Relaxed point defects in Zr2Sb (P63/mmc)

Each is one defect in a periodic cell, named by the atoms that it adds and removes. Nearby atoms may have rearranged, and its site needn't be the most stable one. Unless it was free, the lattice is the bulk crystal's, which may come from another functional.

One interstitial O atom (OSb6Zr12), relaxed in r2SCAN with the lattice free:
19
Lattice="0.0001 0.0042 5.8951 6.4614 5.4337 -0.004 -6.4612 5.434 -0.0037" pbc="T T T"
Sb -0.001 2.927 1.384
Sb -4.094 4.378 1.383
Sb 4.093 4.378 1.383
O -0.001 5.867 1.382
Zr -3.835 7.363 1.381
Zr 3.834 7.363 1.381
Zr -0.001 8.015 1.38
Zr -1.627 5.355 2.837
Zr 1.625 5.355 2.837
Zr -0.001 0.084 2.859
Zr -0.001 2.891 4.332
Zr -3.976 3.444 4.331
Zr 3.975 3.444 4.331
Sb -4.019 6.456 4.329
Sb 4.018 6.455 4.329
Sb -0.001 7.487 4.328
Zr -0.001 0.087 5.807
Zr -1.626 5.357 5.823
Zr 1.625 5.357 5.823
